Relaxed point defects in GaCo7 (Fm-3m)

Each is one defect in a periodic cell, named by the atoms that it adds and removes. Nearby atoms may have rearranged, and its site needn't be the most stable one. Unless it was free, the lattice is the bulk crystal's, which may come from another functional.

One interstitial H atom (Co56Ga8H, net moment 94.1 μB), relaxed in r2SCAN with the lattice free:
65
Lattice="7.1036 0 -7.1036 -7.1036 -7.1036 0 0 7.1036 -7.1036" pbc="T T T"
Co 1.764 1.761 -14.157
Ga 3.541 3.538 -14.198
Co 5.316 5.313 -14.197
Ga 7.091 7.088 -14.198
Co 1.765 -0.018 -12.42
Co -0.015 1.762 -12.42
Co 3.543 1.761 -12.42
Co 1.764 3.54 -12.42
Co 5.316 3.538 -12.422
Co 3.541 5.313 -12.422
Co 7.091 5.313 -12.422
Co 5.316 7.088 -12.422
Co 1.765 -1.788 -10.65
Co -0.012 -0.015 -10.647
Ga 3.541 -0.015 -10.647
Co -1.785 1.762 -10.65
Co 1.764 1.761 -10.646
Co 5.313 1.761 -10.65
Ga -0.012 3.537 -10.647
Co 3.54 3.537 -10.647
Ga 7.091 3.538 -10.647
Co 1.764 5.31 -10.65
Co 5.316 5.313 -10.648
Ga 3.541 7.088 -10.647
Co 1.764 -3.525 -8.871
Co -0.015 -1.788 -8.87
Co 3.543 -1.788 -8.871
Co -1.785 -0.018 -8.87
Co 1.764 -0.014 -8.871
Co 5.313 -0.018 -8.871
Co -3.522 1.761 -8.871
Co -0.011 1.761 -8.871
Co 3.539 1.761 -8.871
Co 7.051 1.761 -8.871
Co -1.785 3.54 -8.871
Co 1.764 3.536 -8.871
Co 5.313 3.54 -8.87
Co -0.015 5.31 -8.871
Co 3.543 5.31 -8.87
Co 1.764 7.048 -8.871
Co -0.014 -3.565 -7.093
Co -1.788 -1.791 -7.093
Co 1.764 -1.788 -7.092
Co -3.562 -0.017 -7.093
Ga -0.012 -0.015 -7.094
Co 3.54 -0.015 -7.094
Co -1.785 1.761 -7.092
Co 1.764 1.761 -7.095
Co 5.313 1.762 -7.092
Co -0.012 3.537 -7.094
Ga 3.541 3.537 -7.094
Co 1.765 5.31 -7.092
Co -1.788 -3.565 -5.319
Co -3.562 -1.791 -5.319
Co -0.014 -1.791 -5.319
Co -1.788 -0.017 -5.319
Co 1.764 -0.018 -5.322
Co -0.015 1.761 -5.322
Co 3.543 1.762 -5.322
Co 1.765 3.54 -5.322
Co 1.764 1.761 -3.584
Co -3.562 -3.565 -3.545
Co -1.788 -1.791 -3.545
Co -0.014 -0.017 -3.545
H -5.34 -5.343 -1.767
